Relaxed structures: In0.4375Ga0.5625As/In0.4375Al0.5625As0.8125Sb0.1875 on In0.375Al0.625As(001)

Each layer is strained to the substrate's lattice, and an alloy is one quasirandom cell.

Bulk In0.4375Al0.5625As0.8125Sb0.1875, strained in its (001) plane (9 Al, 13 As, 7 In and 3 Sb atoms), relaxed in r2SCAN+rVV10:
32
Lattice="8.235 0 0 0 8.235 0 0 0 12.0773" pbc="T T T"
In 4.166 4.142 0.61
In 8.163 4.168 0.639
Al 4.125 8.203 0.727
In -0.001 8.185 0.767
As 2.193 8.149 2.237
As 6.05 8.152 2.218
As 6.147 4.188 2.31
Sb 2.064 4.177 2.352
Al 6.049 6.21 3.704
In 6.139 2.011 3.795
Al 2.214 6.303 3.82
In 2.097 1.927 3.922
Sb 8.223 6.314 5.187
As 4.159 6.221 5.317
As 8.195 1.918 5.409
As 4.165 2.04 5.514
Al 4.192 4.172 6.747
In 8.17 4.095 6.82
Al 4.13 8.204 6.842
Al 0.001 0.029 6.928
As 6.16 8.135 8.224
As 2.082 0.001 8.301
As 6.05 4.223 8.332
Sb 2.175 4.113 8.417
Al 6.137 6.229 9.749
In 6.129 2.014 9.755
Al 2.081 6.309 9.839
Al 2.094 1.921 9.866
As 8.198 6.225 11.103
As 0.059 2.017 11.237
As 4.141 6.324 11.215
As 4.049 1.911 11.336

A superlattice of the two layers (12 Al, 43 As, 14 Ga, 22 In and 5 Sb atoms), relaxed in r2SCAN:
96
Lattice="8.235 0 0 0 8.235 0 0 0 35.692" pbc="T T T"
Ga 4.137 4.166 0.737
In 8.216 4.119 0.784
Ga 4.17 8.196 0.809
In 8.182 0.01 0.881
As 2.176 4.215 2.192
As 2.17 8.145 2.241
As 6.058 4.13 2.271
As 6.061 0.003 2.377
In 2.127 2.082 3.7
Ga 6.101 2.1 3.696
Ga 2.115 6.16 3.665
Ga 6.125 6.15 3.69
As 0.004 6.093 4.978
As 8.125 2.16 5.076
As 4.118 6.171 5.119
As 4.226 2.065 5.25
Ga 4.144 4.158 6.539
Ga 8.194 4.16 6.498
Ga 4.159 8.195 6.542
In 8.2 8.21 6.521
As 2.056 4.122 7.828
As 2.166 0.003 7.93
As 6.163 4.226 7.946
As 6.074 8.132 8.048
In 2.129 2.095 9.468
In 6.124 2.089 9.475
In 2.116 6.146 9.468
Ga 6.124 6.149 9.472
As 8.133 6.15 10.837
As 0.012 2.076 10.953
As 4.225 6.141 11.043
As 4.125 2.079 11.158
Ga 4.152 8.196 12.448
In 8.211 8.192 12.427
Ga 4.161 4.143 12.513
In 8.195 4.152 12.5
As 2.161 4.217 13.919
As 2.154 8.122 13.863
As 6.09 8.229 13.944
As 6.076 4.106 14.046
In 2.095 2.035 15.362
Ga 6.127 2.004 15.375
Ga 2.119 6.187 15.355
Ga 6.125 6.211 15.351
As 8.231 6.196 16.639
As 8.126 2.027 16.781
As 4.129 6.271 16.796
As 4.217 1.934 16.884
In 4.207 4.123 18.278
In 8.12 4.164 18.268
Al 4.139 8.2 18.322
In 8.232 8.173 18.356
As 6.055 8.126 19.823
As 2.196 8.166 19.815
Sb 2.051 4.155 19.943
As 6.157 4.195 19.985
Al 6.049 6.218 21.342
In 6.142 1.987 21.402
Al 2.216 6.302 21.386
In 2.093 1.919 21.529
Sb 0.006 6.322 22.779
As 4.14 6.221 22.914
As 8.195 1.913 23.01
As 4.163 2.034 23.111
Al 4.187 4.169 24.337
In 8.176 4.099 24.403
Al 4.122 8.202 24.435
Al 0.005 0.027 24.52
As 6.161 8.132 25.8
As 2.077 0.002 25.884
As 6.053 4.225 25.908
Sb 2.173 4.112 26.005
In 6.136 2.014 27.325
Al 6.139 6.23 27.321
Al 2.086 1.916 27.442
Al 2.075 6.314 27.415
As 8.196 6.229 28.679
As 0.06 2.018 28.817
As 4.14 6.336 28.77
As 4.048 1.899 28.889
In 4.151 4.142 30.204
In 8.173 4.173 30.29
Al 4.126 8.205 30.369
In 8.224 8.186 30.424
As 6.117 4.19 31.9
As 2.196 8.145 31.874
As 6.038 8.171 31.874
Sb 2.092 4.196 31.983
Al 6.016 6.19 33.305
In 6.113 2.055 33.431
In 2.119 1.934 33.534
Al 2.241 6.311 33.469
Sb 8.199 6.233 34.731
As 8.206 2.022 34.969
As 4.183 6.211 34.973
As 4.147 2.038 35.167
